Relaxed surfaces of SnZnIn2O6 (Ibca)

Miller indices refer to the conventional cell with roughly a = 10.0 Å, b = 10.0 Å, c = 10.0 Å. A slab's termination, or an adsorbate's site, needn't be the most stable one. Unless it was free, the lattice is the bulk crystal's, which may come from another functional.

A (111) slab with OH added as an adsorbate (HIn24O73Sn12Zn12, net moment 1 μB), relaxed in HSE06+D4 with the first 62 atoms held:
122
Lattice="14.0868 0 0 7.0383 12.2189 0 0 0 22.206" pbc="T T F"
O 1.636 0.856 5.882
O 12.479 0.943 5.912
O 6.946 10.297 5.953
O 14.312 3.977 6.263
O 17.594 10.355 6.335
O 15.734 6.914 6.363
O 8.975 7.242 6.424
O 12.172 7.288 6.415
O 10.44 9.953 6.387
O 14.273 10.181 6.43
O 8.844 0.801 6.49
O 3.144 4.119 6.489
In 16.059 9.05 6.741
Zn 1.691 2.692 6.79
In 13.84 5.939 6.753
Zn 12.267 9.344 6.794
In 10.237 12.008 6.843
Sn 7.036 12.174 6.775
In 12.665 2.83 6.863
O 5.445 5.343 6.86
Zn 19.377 9.56 6.891
In 10.801 0.092 7.028
Sn 17.507 6.021 7.033
In 8.528 9.296 6.991
Sn 10.564 6.179 7.068
Sn 14.189 12.14 7.069
In 4.915 3.219 7.208
In 7.28 6.224 7.199
O 6.646 2.03 7.305
Zn 8.816 2.66 7.284
O 8.951 4.706 7.313
O 11.986 4.797 7.411
O 17.972 7.953 7.442
O 12.269 11.621 7.439
O 3.48 1.695 7.796
O 10.859 2.186 7.82
O 6.682 8.261 7.807
O 14.151 1.743 7.966
O 8.551 11.285 7.97
O 19.58 11.342 8.003
O 14.086 6.275 8.847
O 12.473 9.006 8.818
O 15.649 9.032 8.84
O 17.384 5.818 9.067
O 10.477 6.409 9.08
O 14.448 12.06 9.091
O 8.638 2.725 9.326
O 5.099 3.395 9.335
O 7.265 6.036 9.327
O 8.886 8.818 9.291
O 10.211 0.017 9.368
O 1.983 3.264 9.496
In 17.394 7.953 9.619
In 12.562 11.032 9.596
In 6.725 1.925 9.685
In 9.02 4.845 9.667
Zn 12.286 5.31 9.682
Sn 3.512 2.001 9.853
Sn 10.555 2.001 9.853
Zn 5.312 5.349 9.855
Sn 7.031 8.11 9.853
Sn 14.074 8.11 9.853
Zn 8.748 10.928 9.866
In 14.397 2.065 10.016
In 10.753 8.28 10.05
Zn 15.874 10.895 9.979
In 19.129 11.382 10.025
In 15.569 5.19 10.054
O 5.075 0.727 10.266
O 12.456 1.277 10.338
O 10.874 3.983 10.339
O 1.979 0.655 10.447
O 5.17 7.384 10.411
O 6.788 10.182 10.359
O 13.673 4.159 10.558
O 17.676 9.812 10.596
O 10.76 10.413 10.59
O 12.493 7.21 10.84
O 14.064 9.947 10.825
O 15.674 7.228 10.852
O 6.912 2.311 11.736
O 8.579 4.927 11.669
O 3.726 2.348 11.84
O 5.44 4.881 11.782
O 10.226 1.832 11.863
O 7.349 7.963 11.878
O 15.827 4.64 12.131
O 10.151 8.289 12.201
O 14.408 2.008 12.268
O 16.183 11.438 12.312
Zn 12.313 1.352 12.377
O 19.194 11.506 12.356
Zn 5.311 1.063 12.456
In 6.782 10.003 12.478
In 10.33 3.933 12.645
Sn 13.945 4.084 12.571
Sn 17.584 10.052 12.596
Sn 10.566 10.219 12.608
In 2.15 1.02 12.666
In 5.469 6.901 12.69
In 8.436 1.189 12.798
Sn 7.074 4.127 12.825
Zn 8.77 6.725 12.778
O 8.59 10.905 12.837
Zn 15.857 6.867 12.865
In 12.082 7.193 12.92
In 14.306 10.257 12.896
In 3.622 4.154 12.968
O 10.898 12.089 13.141
O 12.256 3.222 13.176
O 13.842 6.033 13.221
O 15.971 8.942 13.235
O 19.155 8.971 13.218
O 6.787 0.011 13.265
O 10.548 5.894 13.312
O 17.668 6.221 13.344
O 12.377 9.325 13.264
O 8.614 3.091 13.716
O 7.091 5.945 13.708
O 5.456 3.191 13.871
O 2.425 2.657 14.151
H 2.844 2.394 14.972
